Relaxed point defects in Al2Si2O7 (C2/c)

Each is one defect in a periodic cell, named by the atoms that it adds and removes. Nearby atoms may have rearranged, and its site needn't be the most stable one. Unless it was free, the lattice is the bulk crystal's, which may come from another functional.

Al in place of one O atom (Al17O55Si16, charge +3), loosely relaxed in r2SCAN:
88
Lattice="-0.0093 -3.828 -8.7469 -6.9096 -7.6561 -0.0009 -10.3644 3.828 -0.0013" pbc="T T T"
Al -4.787 -7.089 -8.579
Al -8.144 -3.274 -8.606
Al -11.618 -7.046 -8.524
O -13.471 -3.08 -7.92
O -6.447 -3.065 -7.929
O -5.792 -8.262 -7.814
O -12.696 -8.201 -7.813
O -9.944 -6.957 -7.792
O -9.15 -4.398 -7.756
O -2.141 -4.398 -7.769
O -8.894 -1.754 -7.651
O -12.316 -5.567 -7.573
O -5.421 -5.583 -7.58
O -8.855 -9.396 -7.456
Si -16.143 -5.819 -7.029
Al -0.887 -3.255 -7.015
Si -12.703 -2.043 -6.961
Si -5.819 -1.877 -6.961
Si -9.222 -5.755 -6.922
O -11.236 -2.666 -6.719
O -14.653 -6.305 -6.603
O -7.749 -6.293 -6.513
O -4.323 -2.362 -6.509
Si -9.8 -2.044 -6.315
Si -13.184 -5.761 -6.181
Si -6.265 -5.746 -6.157
Si -2.88 -1.811 -6.073
O -10.223 -0.557 -5.762
O -6.69 -1.739 -5.569
O -6.56 -9.466 -5.485
O -10.102 -5.553 -5.53
O -3.108 -5.578 -5.549
O -1.994 -3.088 -5.405
O -12.465 -6.937 -5.269
O -5.524 -6.923 -5.269
O -13.216 -4.404 -5.35
O -6.293 -4.378 -5.344
O -9.058 -2.997 -5.238
O -9.723 -8.21 -5.14
Al -7.348 -3.229 -4.578
Al -10.817 -6.998 -4.548
Al -14.23 -3.253 -4.548
Al -10.695 0.574 -4.453
Al -6.416 -8.17 -4.191
Al -9.929 -4.354 -4.175
Al -2.933 -4.419 -4.161
Al -6.459 -0.562 -4.196
O -7.651 0.558 -3.558
O -8.259 -4.488 -3.482
O -3.789 -3.088 -3.453
O -11.61 -0.689 -3.472
O -7.494 -7.052 -3.403
O -15.098 -4.514 -3.43
O -11.049 -3.255 -3.429
O -4.791 -0.615 -3.385
O -10.57 -5.863 -3.164
O -7.081 -2.068 -3.201
O -14.081 -2.007 -3.209
O -10.599 1.804 -3.183
Si -14.459 -5.803 -2.631
Si -7.553 -5.682 -2.596
Si -10.964 -1.926 -2.559
Si -4.054 -1.819 -2.566
O -6.081 -5.152 -2.18
O -9.448 -1.46 -2.212
O -12.94 -5.551 -2.071
O -2.545 -1.242 -1.962
Si -4.595 -5.68 -1.8
Si -7.942 -1.931 -1.795
Si -11.357 1.877 -1.761
Si -11.376 -5.713 -1.748
O -8.511 -5.934 -1.225
O -11.835 -2.06 -1.172
O -4.894 -2.016 -1.174
O -8.446 1.721 -1.241
O -7.225 -0.685 -0.958
O -11.462 0.543 -0.955
O -10.723 -4.508 -0.868
O -3.85 -4.498 -0.944
O -7.96 -3.259 -0.915
O -15.029 -3.176 -0.911
O -0.42 -0.684 -0.895
O -4.156 0.556 -0.815
Al -2.297 0.127 -0.738
Al -9.076 3.197 -0.318
Al -12.552 -0.599 -0.21
Al -5.575 -0.553 -0.177
Al -9.017 -4.403 -0.136

Al in place of one O atom (Al17O55Si16, charge +5), loosely relaxed in r2SCAN:
88
Lattice="-0.0093 -3.828 -8.7469 -6.9096 -7.6561 -0.0009 -10.3644 3.828 -0.0013" pbc="T T T"
Al -8.147 -10.917 -8.657
Al -4.504 -6.854 -8.709
Al -11.698 -7.101 -8.588
Al -8.171 -3.252 -8.642
O -16.85 -6.865 -7.911
O -9.962 -6.945 -7.883
O -6.539 -3.155 -7.884
O -13.314 -2.98 -7.886
O -12.719 -8.256 -7.821
O -9.197 -4.343 -7.767
O -5.479 -5.724 -7.664
O -2.36 -4.185 -7.679
O -12.308 -5.584 -7.579
O -8.829 -1.691 -7.606
O -8.784 -9.294 -7.502
Si -9.327 -5.708 -7.031
Si -5.891 -1.942 -6.998
Si -2.347 -5.617 -6.921
O -7.759 -6.447 -6.619
O -4.414 -2.532 -6.586
Si -16.181 -6.544 -6.496
O -14.668 -6.16 -6.515
O -11.204 -2.188 -6.504
Al -8.083 -8.133 -6.26
Si -6.2 -5.781 -6.181
Si -13.11 -5.731 -6.152
Si -2.93 -2.207 -6.245
Si -9.671 -1.875 -6.227
O -6.77 -9.23 -5.656
O -10.018 -5.628 -5.558
O -6.699 -1.763 -5.576
O -3.248 -5.559 -5.546
O -9.666 -0.239 -5.536
O -9.633 -8.352 -5.441
O -6.414 -4.445 -5.408
O -12.416 -6.959 -5.323
O -5.521 -6.994 -5.32
O -13.11 -4.375 -5.343
O -2.09 -3.172 -5.244
O -9.065 -2.967 -5.209
Al -10.762 -7.091 -4.591
Al -14.164 -3.263 -4.55
Al -7.356 -3.23 -4.566
Al -10.897 0.5 -4.368
Al -9.942 -4.391 -4.178
Al -6.422 -0.579 -4.212
Al -3.031 -4.461 -4.117
Al -6.328 -8.183 -4.032
O -7.563 -7.051 -3.574
O -4.71 -0.706 -3.575
O -7.568 0.571 -3.559
O -15.058 -4.521 -3.461
O -8.256 -4.488 -3.471
O -11.081 -3.313 -3.451
O -11.663 -0.787 -3.473
O -4.038 -3.252 -3.424
O -10.541 -5.919 -3.226
O -14.044 -2.056 -3.165
O -7.07 -2.069 -3.208
O -10.529 1.787 -3.213
Si -4.021 -1.864 -2.658
Si -14.4 -5.793 -2.627
Si -7.562 -5.723 -2.641
Si -10.995 -2.01 -2.559
O -2.521 -1.394 -2.254
O -12.917 -5.355 -2.217
O -6.058 -5.33 -2.189
O -9.477 -1.569 -2.201
Si -11.41 -5.762 -1.824
Si -4.548 -5.738 -1.761
Si -7.94 -1.939 -1.814
Si -1.061 -1.906 -1.795
O -4.888 -1.951 -1.262
O -8.419 -5.888 -1.211
O -11.886 -2.061 -1.178
O -8.401 1.748 -1.243
O -10.759 -4.502 -0.963
O -7.289 -0.683 -0.975
O -11.434 0.564 -0.987
O -14.83 -3.253 -0.931
O -7.878 -3.248 -0.876
O -0.356 -0.691 -0.93
O -4.459 0.598 -0.902
O -3.931 -4.522 -0.771
Al -9.103 -4.361 -0.364
Al -15.913 -4.419 -0.301
Al -5.626 -0.517 -0.266
Al -12.48 -0.578 -0.19

Al in place of one O atom (Al17O55Si16, charge -1), loosely relaxed in r2SCAN:
88
Lattice="-0.0093 -3.828 -8.7469 -6.9096 -7.6561 -0.0009 -10.3644 3.828 -0.0013" pbc="T T T"
Al -4.646 -6.97 -8.651
Al -1.34 -3.29 -8.552
Al -11.612 -7.105 -8.532
Al -8.228 -3.272 -8.548
Al -6.743 -7.866 -8.173
O -2.308 -4.555 -7.852
O -12.703 -8.267 -7.801
O -16.955 -7.117 -7.75
O -9.292 -4.444 -7.827
O -13.415 -3.202 -7.798
O -6.583 -3.129 -7.808
O -9.981 -6.983 -7.746
O -9.177 -9.634 -7.643
O -12.373 -5.638 -7.578
O -8.916 -1.815 -7.563
O -5.24 -5.36 -7.475
Si -9.225 -5.774 -6.957
Si -16.261 -5.823 -6.918
Si -12.702 -2.006 -6.931
Si -5.868 -1.934 -6.93
O -7.644 -6.164 -6.64
O -14.723 -6.343 -6.527
O -11.226 -2.528 -6.51
O -4.442 -2.473 -6.396
Si -13.236 -5.803 -6.178
Si -2.909 -2.003 -6.155
Si -6.151 -5.653 -6.139
Si -9.746 -1.98 -6.142
O -10.019 -5.619 -5.516
O -3.186 -5.64 -5.519
O -6.746 -1.736 -5.545
O -6.661 -9.542 -5.429
O -9.742 -8.288 -5.332
O -12.452 -6.97 -5.318
O -5.552 -6.969 -5.333
O -13.237 -4.473 -5.3
O -8.992 -3.172 -5.295
O -2.151 -3.174 -5.273
O -9.804 -0.673 -5.251
O -6.222 -4.387 -5.193
Al -10.777 -7.079 -4.594
Al -14.268 -3.284 -4.564
Al -7.349 -3.243 -4.526
Al -10.84 0.517 -4.506
Al -6.467 -8.281 -4.174
Al -9.887 -4.391 -4.151
Al -3.063 -4.409 -4.165
Al -6.445 -0.546 -4.2
O -7.498 -7.08 -3.489
O -8.21 -4.569 -3.491
O -4.768 -0.673 -3.506
O -15.179 -4.515 -3.446
O -10.874 -3.157 -3.416
O -4.077 -3.211 -3.405
O -11.796 -0.695 -3.419
O -7.431 0.635 -3.399
O -10.652 -5.844 -3.221
O -14.133 -2.071 -3.205
O -7.166 -1.998 -3.21
O -10.582 1.727 -3.155
Si -7.556 -5.772 -2.588
Si -14.426 -5.677 -2.562
Si -10.932 -1.81 -2.571
Si -4.026 -1.83 -2.617
O -9.526 -0.99 -2.372
O -2.524 -1.342 -2.275
O -12.962 -5.082 -2.21
O -6.079 -5.269 -2.104
Si -8.149 -1.742 -1.905
Si -4.557 -5.731 -1.76
Si -11.49 -5.645 -1.8
Si -1.079 -1.884 -1.781
O -8.691 -3.097 -1.36
O -8.466 -5.978 -1.238
O -4.781 -1.884 -1.175
O -8.355 1.779 -1.151
O -11.714 -2.024 -1.131
O -3.769 -4.535 -0.957
O -4.681 0.667 -0.978
O -10.773 -4.532 -0.868
O -14.935 -3.225 -0.874
O -7.323 -0.746 -0.88
O -0.353 -0.681 -0.946
O -11.506 0.638 -0.887
Al -9.03 -4.4 -0.187
Al -12.498 -0.596 -0.177
Al -5.626 -0.535 -0.187
Al -9.091 3.246 -0.152

Al in place of one O atom (Al17O55Si16, charge -3), loosely relaxed in r2SCAN:
88
Lattice="-0.0093 -3.828 -8.7469 -6.9096 -7.6561 -0.0009 -10.3644 3.828 -0.0013" pbc="T T T"
Al -6.467 -8.231 -8.736
Al -8.186 -10.924 -8.567
Al -4.552 -6.992 -8.623
Al -11.566 -7.097 -8.503
Al -8.223 -3.272 -8.533
O -9.913 -6.969 -7.763
O -2.282 -4.508 -7.828
O -9.328 -4.411 -7.823
O -6.576 -3.129 -7.807
O -12.617 -8.275 -7.736
O -13.32 -3.157 -7.747
O -9.101 -9.596 -7.647
O -16.959 -7.243 -7.63
O -12.326 -5.62 -7.524
O -5.231 -5.388 -7.475
O -8.849 -1.81 -7.53
Si -16.236 -5.803 -7.019
Si -9.226 -5.74 -6.948
Si -5.817 -1.972 -6.918
Si -12.676 -1.94 -6.872
O -7.688 -6.061 -6.579
O -14.709 -6.301 -6.493
O -4.395 -2.605 -6.497
O -11.183 -2.425 -6.442
Si -6.165 -5.676 -6.158
Si -2.903 -2.042 -6.189
Si -13.236 -5.744 -6.135
Si -9.684 -1.918 -6.107
O -6.677 -9.48 -5.513
O -10.063 -5.587 -5.523
O -3.174 -5.598 -5.467
O -6.654 -1.751 -5.51
O -9.899 -8.312 -5.419
O -12.465 -6.921 -5.262
O -5.574 -6.944 -5.287
O -13.257 -4.412 -5.25
O -2.132 -3.157 -5.254
O -8.954 -3.144 -5.269
O -6.195 -4.375 -5.236
O -9.706 -0.639 -5.171
Al -10.767 -7.059 -4.585
Al -7.307 -3.283 -4.501
Al -10.814 0.565 -4.542
Al -14.301 -3.215 -4.443
Al -6.521 -8.219 -4.221
Al -9.886 -4.363 -4.151
Al -6.406 -0.537 -4.172
Al -3.075 -4.434 -4.041
O -7.959 -7.268 -3.771
O -8.212 -4.632 -3.515
O -15.21 -4.546 -3.454
O -4.732 -0.636 -3.452
O -4.117 -3.16 -3.449
O -10.851 -3.118 -3.411
O -11.756 -0.653 -3.391
O -7.393 0.618 -3.337
O -10.67 -5.808 -3.22
O -7.135 -2.013 -3.194
O -10.537 1.732 -3.172
O -14.137 -2.008 -3.096
Si -7.713 -6.029 -2.761
O -6.124 -6.057 -2.639
Si -4.006 -1.832 -2.588
Si -14.433 -5.663 -2.548
Si -10.893 -1.776 -2.548
O -9.481 -0.956 -2.374
O -12.962 -5.07 -2.197
O -2.484 -1.448 -2.223
Si -8.13 -1.737 -1.899
Si -11.488 -5.63 -1.783
Si -11.366 1.918 -1.77
Si -4.832 -5.628 -1.539
O -8.739 -3.079 -1.396
O -8.569 -6.116 -1.35
O -11.606 -2.006 -1.082
O -4.744 -1.861 -1.144
O -8.348 1.762 -1.134
O -0.3 -0.67 -0.965
O -13.951 -0.631 -0.97
O -4.703 0.68 -0.967
O -10.749 -4.536 -0.848
O -14.827 -3.26 -0.819
O -7.314 -0.768 -0.847
O -11.348 0.646 -0.826
Al -8.943 -4.392 -0.209
Al -5.611 -0.553 -0.168
Al -12.407 -0.572 -0.148
Al -9.039 3.271 -0.128

Al in place of one O atom (Al17O55Si16, charge +2, atomic moments summing to 0.5 μB), loosely relaxed in r2SCAN:
88
Lattice="-0.0093 -3.828 -8.7469 -6.9096 -7.6561 -0.0009 -10.3644 3.828 -0.0013" pbc="T T T"
Al -4.52 -6.924 -8.675
Al -11.727 -7.086 -8.559
Al -1.303 -3.32 -8.581
Al -8.185 -3.261 -8.529
Al -6.833 -7.594 -8.102
O -10.001 -7.01 -7.877
O -12.729 -8.268 -7.79
O -16.923 -7.026 -7.809
O -9.205 -4.474 -7.81
O -2.377 -4.442 -7.817
O -13.36 -3.147 -7.794
O -6.52 -3.148 -7.805
O -8.903 -9.435 -7.599
O -12.312 -5.602 -7.563
O -8.859 -1.787 -7.556
O -5.31 -5.507 -7.54
Si -5.947 -9.588 -6.954
Si -9.257 -5.829 -7.012
Si -12.689 -1.922 -6.909
Si -5.818 -1.944 -6.925
O -7.621 -6.411 -6.837
O -14.737 -6.033 -6.677
O -4.322 -2.458 -6.55
O -11.197 -2.385 -6.521
Si -13.211 -5.722 -6.178
Si -2.827 -1.976 -6.151
Si -6.17 -5.739 -6.149
Si -9.698 -1.917 -6.134
O -9.972 -5.664 -5.556
O -6.7 -9.459 -5.496
O -3.201 -5.602 -5.513
O -6.657 -1.802 -5.5
O -5.527 -7.016 -5.368
O -9.74 -8.268 -5.335
O -12.52 -6.952 -5.319
O -6.401 -4.487 -5.254
O -13.159 -4.416 -5.279
O -2.09 -3.163 -5.285
O -9.012 -3.144 -5.273
O -9.677 -0.588 -5.262
Al -10.814 -7.093 -4.617
Al -14.229 -3.274 -4.534
Al -7.375 -3.25 -4.515
Al -10.787 0.536 -4.524
Al -6.467 -8.257 -4.163
Al -9.927 -4.4 -4.205
Al -2.996 -4.402 -4.15
Al -6.468 -0.566 -4.176
O -7.481 -7.012 -3.507
O -15.175 -4.529 -3.466
O -11.016 -3.245 -3.486
O -4.783 -0.668 -3.501
O -8.285 -4.484 -3.37
O -4.045 -3.211 -3.43
O -11.677 -0.709 -3.425
O -7.564 0.545 -3.417
O -10.646 -5.872 -3.27
O -14.113 -2.04 -3.186
O -10.562 1.748 -3.176
O -7.108 -2.111 -3.122
Si -14.491 -5.748 -2.597
Si -7.55 -5.729 -2.581
Si -11.005 -1.949 -2.573
Si -4.019 -1.832 -2.641
O -13.006 -5.212 -2.259
O -2.524 -1.362 -2.242
O -6.086 -5.221 -2.061
O -9.483 -1.612 -2.073
Si -11.523 -5.696 -1.887
Si -4.556 -5.72 -1.753
Si -1.062 -1.903 -1.789
Si -7.956 -1.952 -1.731
O -8.453 -5.928 -1.193
O -11.88 -2.066 -1.175
O -4.819 -1.913 -1.197
O -8.381 1.742 -1.159
O -10.847 -4.473 -1.01
O -4.567 0.679 -0.956
O -3.821 -4.515 -0.878
O -14.917 -3.229 -0.898
O -0.356 -0.692 -0.929
O -11.455 0.597 -0.922
O -7.259 -0.773 -0.846
O -7.934 -3.338 -0.73
Al -9.279 -4.531 -0.264
Al -12.475 -0.588 -0.179
Al -5.568 -0.492 -0.189
Al -9.053 3.234 -0.179

Al in place of one O atom (Al17O55Si16, charge +4, atomic moments summing to 0.5 μB), loosely relaxed in r2SCAN:
88
Lattice="-0.0093 -3.828 -8.7469 -6.9096 -7.6561 -0.0009 -10.3644 3.828 -0.0013" pbc="T T T"
Al -4.781 -7.075 -8.598
Al -8.128 -3.311 -8.621
Al -11.616 -7.051 -8.527
O -13.475 -3.092 -7.907
O -6.442 -3.071 -7.938
O -5.834 -8.25 -7.838
O -12.728 -8.186 -7.833
O -9.943 -6.969 -7.778
O -2.172 -4.403 -7.776
O -9.152 -4.392 -7.743
O -8.886 -1.758 -7.692
O -12.296 -5.561 -7.571
O -5.424 -5.595 -7.582
O -8.811 -9.398 -7.429
Si -5.826 -1.865 -6.982
Si -9.222 -5.756 -6.917
Si -16.05 -5.658 -6.888
Al -1.012 -3.284 -6.94
Si -12.717 -2.051 -6.948
O -11.241 -2.653 -6.714
O -14.626 -6.283 -6.575
O -7.748 -6.299 -6.51
O -4.315 -2.312 -6.53
Si -9.795 -2.037 -6.359
Si -13.128 -5.751 -6.168
Si -6.268 -5.744 -6.156
Si -2.883 -1.785 -6.049
O -10.208 -0.48 -5.878
O -6.69 -1.742 -5.587
O -6.59 -9.455 -5.49
O -3.124 -5.583 -5.538
O -10.101 -5.546 -5.528
O -2.015 -3.081 -5.373
O -12.439 -6.944 -5.273
O -5.532 -6.943 -5.275
O -13.21 -4.399 -5.337
O -6.291 -4.379 -5.341
O -9.073 -2.951 -5.237
O -9.688 -8.195 -5.111
Al -7.35 -3.223 -4.588
Al -10.798 -6.992 -4.53
Al -14.234 -3.255 -4.533
Al -10.692 0.551 -4.436
Al -6.437 -8.144 -4.155
Al -9.932 -4.345 -4.179
Al -6.444 -0.581 -4.209
Al -2.942 -4.437 -4.141
O -7.665 0.544 -3.625
O -8.265 -4.472 -3.485
O -11.592 -0.722 -3.5
O -7.504 -7.036 -3.37
O -15.112 -4.526 -3.426
O -11.069 -3.28 -3.417
O -3.779 -3.096 -3.441
O -4.784 -0.618 -3.393
O -10.55 -5.861 -3.152
O -7.066 -2.074 -3.206
O -14.093 -2.024 -3.183
O -10.605 1.813 -3.194
Si -14.446 -5.837 -2.678
Si -7.561 -5.654 -2.581
Si -10.957 -1.949 -2.556
Si -4.05 -1.818 -2.57
O -6.086 -5.127 -2.174
O -9.44 -1.479 -2.223
O -12.941 -5.57 -2.105
O -2.541 -1.233 -1.969
Si -11.38 -5.714 -1.752
Si -4.616 -5.68 -1.782
Si -7.933 -1.948 -1.804
Si -11.368 1.879 -1.763
O -8.437 1.648 -1.295
O -8.5 -5.928 -1.197
O -11.835 -2.06 -1.173
O -4.885 -2.012 -1.178
O -7.214 -0.705 -0.963
O -11.471 0.539 -0.971
O -10.726 -4.516 -0.859
O -3.86 -4.508 -0.925
O -7.952 -3.271 -0.914
O -15.096 -3.158 -0.858
O -0.405 -0.697 -0.874
Al -2.315 0.132 -0.754
O -4.163 0.557 -0.819
Al -9.033 3.095 -0.419
Al -12.551 -0.602 -0.213
Al -5.567 -0.555 -0.183
Al -9.016 -4.4 -0.129

Al in place of one O atom (Al17O55Si16, charge -2, atomic moments summing to 0.3 μB), loosely relaxed in r2SCAN:
88
Lattice="-0.0093 -3.828 -8.7469 -6.9096 -7.6561 -0.0009 -10.3644 3.828 -0.0013" pbc="T T T"
Al -4.63 -7.006 -8.638
Al -11.585 -7.114 -8.526
Al -8.222 -3.289 -8.549
Al -1.305 -3.284 -8.545
Al -6.655 -7.95 -8.216
O -2.31 -4.544 -7.866
O -9.363 -4.424 -7.881
O -12.683 -8.276 -7.8
O -13.379 -3.203 -7.803
O -6.573 -3.135 -7.816
O -16.962 -7.213 -7.674
O -9.96 -6.969 -7.74
O -9.142 -9.625 -7.637
O -12.362 -5.646 -7.579
O -8.872 -1.829 -7.552
O -5.211 -5.343 -7.464
Si -16.248 -5.828 -6.964
Si -9.267 -5.716 -6.948
Si -12.69 -1.992 -6.939
Si -5.85 -1.949 -6.934
O -14.71 -6.362 -6.535
O -7.736 -5.935 -6.481
O -11.203 -2.489 -6.515
O -4.415 -2.475 -6.419
Si -13.238 -5.809 -6.183
Si -2.886 -2.001 -6.155
Si -6.157 -5.668 -6.149
Si -9.713 -1.977 -6.136
O -10.126 -5.585 -5.534
O -3.161 -5.643 -5.517
O -6.726 -1.749 -5.548
O -6.616 -9.573 -5.43
O -9.755 -8.285 -5.331
O -12.464 -6.979 -5.312
O -5.553 -6.933 -5.256
O -13.241 -4.478 -5.303
O -8.971 -3.194 -5.307
O -2.126 -3.174 -5.273
O -6.137 -4.371 -5.2
O -9.749 -0.703 -5.198
Al -10.789 -7.076 -4.595
Al -14.26 -3.278 -4.548
Al -7.314 -3.285 -4.539
Al -10.804 0.512 -4.512
Al -6.454 -8.283 -4.203
Al -9.882 -4.398 -4.157
Al -3.04 -4.423 -4.154
Al -6.44 -0.564 -4.199
O -7.563 -7.151 -3.503
O -8.203 -4.609 -3.524
O -4.762 -0.682 -3.498
O -15.167 -4.53 -3.44
O -10.856 -3.159 -3.419
O -4.051 -3.209 -3.416
O -11.765 -0.696 -3.42
O -7.404 0.62 -3.374
O -10.643 -5.852 -3.212
O -14.067 -2.089 -3.183
O -7.155 -2.022 -3.217
O -10.559 1.715 -3.157
Si -7.554 -5.824 -2.624
Si -14.412 -5.683 -2.553
Si -10.903 -1.812 -2.57
Si -4.011 -1.839 -2.611
O -9.499 -0.993 -2.37
O -6.042 -5.346 -2.282
O -2.509 -1.353 -2.271
O -12.945 -5.089 -2.196
Si -8.13 -1.761 -1.906
Si -11.47 -5.654 -1.786
Si -1.056 -1.883 -1.788
Si -4.554 -5.728 -1.749
O -8.7 -3.113 -1.384
O -8.448 -5.999 -1.256
O -4.761 -1.899 -1.169
O -11.67 -2.031 -1.124
O -8.34 1.767 -1.143
O -3.704 -4.533 -0.997
O -4.676 0.652 -0.977
O -10.745 -4.549 -0.85
O -14.93 -3.237 -0.873
O -7.31 -0.772 -0.869
O -0.329 -0.685 -0.948
O -11.476 0.64 -0.891
Al -8.973 -4.386 -0.171
Al -12.464 -0.599 -0.183
Al -5.608 -0.557 -0.177
Al -9.077 3.24 -0.132

Si in place of one O atom (Al16O55Si17, charge +2), loosely relaxed in r2SCAN:
88
Lattice="-0.0093 -3.828 -8.7469 -6.9096 -7.6561 -0.0009 -10.3644 3.828 -0.0013" pbc="T T T"
Al -4.52 -6.801 -8.651
Al -11.707 -7.08 -8.551
Al -1.382 -3.368 -8.565
Al -8.214 -3.278 -8.532
O -9.992 -6.984 -7.863
O -12.718 -8.273 -7.8
O -17.005 -7.141 -7.778
O -2.433 -4.498 -7.813
O -9.304 -4.446 -7.849
O -13.36 -3.17 -7.778
O -6.558 -3.143 -7.799
O -8.983 -9.515 -7.573
O -12.346 -5.613 -7.58
O -5.296 -5.474 -7.536
O -8.866 -1.799 -7.55
Si -6.06 -9.62 -7.061
Si -9.254 -5.783 -6.993
Si -12.698 -1.953 -6.88
Si -5.847 -1.943 -6.925
O -14.825 -5.936 -6.775
O -7.706 -6.261 -6.714
O -4.376 -2.477 -6.502
O -11.196 -2.386 -6.499
Si -13.284 -5.706 -6.222
Si -6.233 -5.747 -6.193
Si -2.882 -1.978 -6.126
Si -9.692 -1.924 -6.122
O -6.781 -9.418 -5.603
O -10.071 -5.624 -5.571
O -3.196 -5.616 -5.481
O -6.699 -1.793 -5.508
O -5.55 -7.041 -5.427
O -9.799 -8.255 -5.335
O -12.609 -6.94 -5.343
O -13.202 -4.414 -5.308
O -9.002 -3.155 -5.261
O -2.132 -3.163 -5.263
O -6.321 -4.501 -5.216
O -9.674 -0.588 -5.25
Al -10.882 -7.055 -4.65
Al -14.28 -3.275 -4.571
Al -10.815 0.536 -4.562
Al -7.344 -3.276 -4.536
Al -6.45 -8.253 -4.239
Al -9.94 -4.403 -4.208
Al -6.5 -0.564 -4.187
Al -3.031 -4.39 -4.14
O -15.174 -4.552 -3.497
O -11.027 -3.249 -3.493
O -4.818 -0.639 -3.523
O -7.305 -6.977 -3.412
O -8.271 -4.505 -3.36
O -4.066 -3.191 -3.403
O -11.693 -0.722 -3.431
O -7.581 0.525 -3.384
O -10.649 -5.871 -3.258
O -14.242 -2.026 -3.197
O -10.562 1.761 -3.241
O -7.092 -2.141 -3.119
Si -4.014 -1.78 -2.666
Si -14.49 -5.748 -2.597
Si -11.003 -1.956 -2.576
Si -7.6 -5.73 -2.523
O -13.006 -5.201 -2.25
O -2.503 -1.301 -2.342
O -9.473 -1.669 -2.052
Si -11.512 -5.665 -1.864
Si -1.073 -1.889 -1.853
O -6.152 -5.135 -1.724
Si -7.934 -1.959 -1.733
Si -14.862 -1.902 -1.702
O -8.491 -5.94 -1.156
O -11.88 -2.07 -1.181
O -4.743 -1.81 -1.2
O -8.399 1.739 -1.164
O -10.8 -4.451 -0.996
O -0.393 -0.701 -0.95
O -11.496 0.615 -0.984
O -3.77 -4.512 -0.897
O -14.968 -3.24 -0.876
O -4.576 0.73 -0.909
O -7.861 -3.413 -0.753
O -7.262 -0.787 -0.836
Si -6.413 -4.182 -0.151
Al -12.459 -0.576 -0.179
Al -5.571 -0.466 -0.164
Al -9.104 3.191 -0.181
Al -9.258 -4.508 -0.143

Si in place of one O atom (Al16O55Si17, charge +4), loosely relaxed in r2SCAN:
88
Lattice="-0.0093 -3.828 -8.7469 -6.9096 -7.6561 -0.0009 -10.3644 3.828 -0.0013" pbc="T T T"
Al -4.821 -7.126 -8.584
Al -8.078 -3.287 -8.607
Al -11.718 -7.029 -8.534
Si -7.107 -9.498 -8.182
O -6.15 -8.251 -8.222
O -12.799 -8.207 -7.894
O -6.385 -3.098 -7.925
O -10.05 -6.836 -7.793
O -2.524 -4.409 -7.836
O -13.507 -3.157 -7.827
O -9.169 -4.314 -7.735
O -8.86 -1.702 -7.684
O -5.461 -5.662 -7.579
O -12.366 -5.581 -7.555
O -8.637 -9.135 -7.49
Si -12.812 -1.933 -6.977
Si -5.745 -1.867 -7.015
Si -9.262 -5.675 -6.912
O -4.178 -2.209 -6.704
O -14.614 -6.419 -6.563
O -7.803 -6.284 -6.558
O -11.268 -2.344 -6.626
Si -16.17 -6.612 -6.479
Si -9.745 -1.97 -6.326
Si -6.307 -5.787 -6.162
Si -13.15 -5.802 -6.133
Si -2.722 -1.846 -6.114
O -9.749 -0.385 -5.682
O -6.581 -1.78 -5.594
O -3.236 -5.62 -5.539
O -10.107 -5.524 -5.51
O -6.592 -9.503 -5.406
O -2.078 -3.146 -5.353
O -12.374 -6.988 -5.3
O -5.599 -6.994 -5.28
O -13.249 -4.484 -5.269
O -6.318 -4.426 -5.342
O -9.054 -2.975 -5.252
O -9.609 -8.225 -5.177
Al -14.275 -3.276 -4.565
Al -7.326 -3.221 -4.607
Al -10.726 -7.046 -4.548
Al -10.877 0.567 -4.478
Al -2.994 -4.443 -4.196
Al -9.915 -4.346 -4.159
Al -6.38 -0.593 -4.224
Al -6.451 -8.202 -4.133
O -7.555 0.558 -3.623
O -8.254 -4.485 -3.458
O -11.643 -0.766 -3.545
O -15.138 -4.535 -3.406
O -11.012 -3.291 -3.356
O -3.84 -3.174 -3.377
O -4.738 -0.651 -3.411
O -7.479 -7.049 -3.3
O -14.065 -2.077 -3.183
O -7.089 -2.049 -3.237
O -10.658 1.768 -3.165
O -10.478 -5.9 -3.139
Si -14.415 -5.822 -2.684
Si -7.445 -5.622 -2.617
Si -10.977 -1.919 -2.554
Si -4.055 -1.857 -2.558
O -6.001 -5.01 -2.309
O -9.475 -1.37 -2.239
O -12.915 -5.503 -2.12
O -2.56 -1.253 -1.982
Si -7.967 -1.856 -1.854
Si -11.366 -5.721 -1.778
Si -4.595 -5.668 -1.822
Si -11.422 1.829 -1.75
O -8.396 1.656 -1.285
O -11.864 -2.057 -1.171
O -4.882 -2.03 -1.161
O -8.109 -5.928 -0.964
O -8.056 -3.199 -0.995
O -7.197 -0.687 -0.963
O -11.512 0.497 -0.951
O -3.873 -4.552 -0.882
O -10.728 -4.525 -0.857
O -15.311 -3.113 -0.903
O -4.15 0.565 -0.865
O -0.478 -0.771 -0.83
Al -2.316 0.051 -0.665
Al -9.101 3.061 -0.455
Al -12.592 -0.598 -0.159
Al -5.525 -0.587 -0.167
Al -9.169 -4.138 -0.115
